Relaxed point defects in LiBeSb (F-43m)

Each is one defect in a periodic cell, named by the atoms that it adds and removes. Nearby atoms may have rearranged, and its site needn't be the most stable one. Unless it was free, the lattice is the bulk crystal's, which may come from another functional.

One interstitial H atom (Be16HLi16Sb16, charge +1), loosely relaxed in r2SCAN:
49
Lattice="-5.8817 5.8817 -5.8817 5.8817 5.8817 -5.8817 -5.8817 -5.8817 -5.8817" pbc="T T T"
Li -5.923 2.957 -14.635
Be -7.366 1.491 -13.248
Be -4.427 4.442 -13.249
H -1.222 8.65 -12.984
Sb -8.827 0.031 -11.783
Li -5.89 0.032 -11.784
Sb -5.887 2.966 -11.776
Li -2.957 2.965 -11.776
Sb -2.96 5.915 -11.771
Li -0.008 5.886 -11.771
Be -7.361 -1.439 -10.315
Be -1.492 -1.424 -10.282
Be -4.418 1.493 -10.318
Be -1.489 4.437 -10.313
Li -8.9 -0.015 -8.899
Li -5.893 2.96 -8.873
Sb -8.848 -2.909 -8.848
Li -5.897 -2.916 -8.84
Sb -2.959 -2.916 -8.839
Sb -5.89 0.032 -8.84
Li -2.961 0.037 -8.83
Sb -0.017 0.031 -8.828
Sb -2.959 2.965 -8.836
Li -0.054 2.961 -8.833
Li -2.945 5.921 -8.839
Sb -0.02 5.901 -8.835
Li 2.941 5.891 -8.82
Be -7.45 1.396 -7.452
Be -4.425 -1.443 -7.374
Be -1.481 1.489 -7.372
Be 1.443 4.428 -7.37
Be -4.394 4.459 -7.379
Li -5.91 -5.812 -5.911
Sb -5.904 -2.906 -5.907
Li -2.953 -2.918 -5.939
Sb -2.952 0.021 -5.899
Li -0.017 0.03 -5.887
Li -2.874 2.955 -5.919
Sb -0.013 2.962 -5.89
Li 2.893 2.96 -5.877
Sb 2.932 5.896 -5.907
Sb -5.782 3.082 -5.783
Be -4.452 -4.407 -4.459
Be -1.485 -1.454 -4.441
Be -4.41 1.442 -4.414
Be 1.449 1.494 -4.421
Sb -3.013 -2.907 -3.013
Sb -0.021 0.015 -2.949
Be -1.492 1.487 -1.498

One interstitial H atom (Be16HLi16Sb16, charge -1), relaxed in r2SCAN:
49
Lattice="-5.8817 5.8817 -5.8817 5.8817 5.8817 -5.8817 -5.8817 -5.8817 -5.8817" pbc="T T T"
Li -5.934 3.019 -14.735
Sb -3.001 3.013 -14.735
Li -2.805 6.208 -14.55
Be -4.458 4.485 -13.288
Be -7.441 1.564 -13.248
Be -0.826 6.719 -12.574
Li -2.81 8.7 -12.057
Sb -0.121 2.907 -11.853
Li -0.072 0.047 -11.804
Sb -8.893 0.066 -11.789
Li -5.954 0.071 -11.779
Sb -3.013 0.052 -11.801
Sb -5.948 3.017 -11.791
Li -3.02 2.996 -11.794
H -0.016 5.933 -11.77
Sb -0.011 8.935 -11.755
Sb -3.033 5.892 -11.745
Li 1.017 4.873 -10.726
Be 1.382 1.526 -10.354
Be 1.379 7.405 -10.368
Be -7.427 -1.403 -10.324
Be -1.545 -1.414 -10.341
Be -4.486 1.545 -10.327
Be -1.544 4.483 -10.343
Sb 2.778 3.108 -8.961
Li -5.936 -2.885 -8.875
Sb -2.999 -2.883 -8.871
Sb -5.89 0.014 -8.902
Li -3.002 0.06 -8.88
Sb -0.048 0.072 -8.861
Sb -3.016 2.996 -8.85
Li -0.112 3.007 -8.86
Li 2.866 5.997 -8.86
Li -3.02 5.94 -8.847
Sb -0.123 5.996 -8.757
Li -6.206 2.822 -8.678
Be -4.493 -1.385 -7.395
Be -1.506 1.562 -7.42
Be -4.485 4.468 -7.409
Be 1.383 4.493 -7.385
Be 4.318 7.386 -7.424
Li -3.01 -2.879 -5.965
Sb -2.897 0.123 -5.98
Li -0.033 0.076 -5.927
Li -3.006 3.023 -5.911
Sb -0.047 3.01 -5.924
Be -1.524 -1.377 -4.482
Be 1.422 1.543 -4.465
Sb -0.069 0.056 -2.987

One interstitial H atom (Be16HLi16Sb16, atomic moments summing to 0.5 μB), loosely relaxed in r2SCAN:
49
Lattice="-5.8817 5.8817 -5.8817 5.8817 5.8817 -5.8817 -5.8817 -5.8817 -5.8817" pbc="T T T"
Li -3.143 5.751 -14.899
Li -5.915 2.972 -14.62
Be -7.365 1.52 -13.253
Be -4.463 4.422 -13.236
Li -0.114 6.18 -11.874
Li -2.662 8.774 -11.878
Sb -2.954 0.031 -11.78
Sb -8.816 0.068 -11.806
Li -0.031 0.142 -11.791
Sb -5.914 2.972 -11.762
Li -2.969 2.956 -11.762
Sb -3.021 5.866 -11.807
Sb 0.272 9.159 -11.483
Be -1.488 -1.374 -10.258
Be -4.464 1.515 -10.304
Be -1.486 4.464 -10.346
Sb -5.932 -0.024 -8.909
Sb 2.857 2.959 -8.9
Li -2.942 5.942 -8.858
Sb -0.019 5.925 -8.851
Sb -8.817 -2.923 -8.818
Sb -2.955 -2.898 -8.849
Li -2.99 0.06 -8.823
Sb -0.048 0.073 -8.811
Sb -2.976 2.983 -8.836
Li -0.051 2.997 -8.837
Li 2.94 5.906 -8.821
Li -6.004 2.892 -8.575
Be -7.628 1.242 -7.649
Be -7.366 -4.368 -7.368
Be -4.465 -1.419 -7.373
Be -1.487 1.518 -7.369
Be 1.464 4.421 -7.371
Be -4.38 4.502 -7.375
H -6.832 2.021 -6.881
Sb -5.916 -2.88 -5.916
Li -2.968 -2.878 -5.928
Sb -2.977 0.046 -5.901
Li -0.048 0.047 -5.885
Li -2.86 2.967 -5.916
Sb -0.002 2.968 -5.917
Li -0.003 5.907 -5.927
Be -4.465 -4.347 -4.466
Be 1.465 1.518 -4.466
Be -1.466 4.415 -4.472
Be -1.488 -1.459 -4.423
Be -4.381 1.508 -4.383
Sb -0.017 0.029 -2.958
Li -0.005 2.954 -2.979
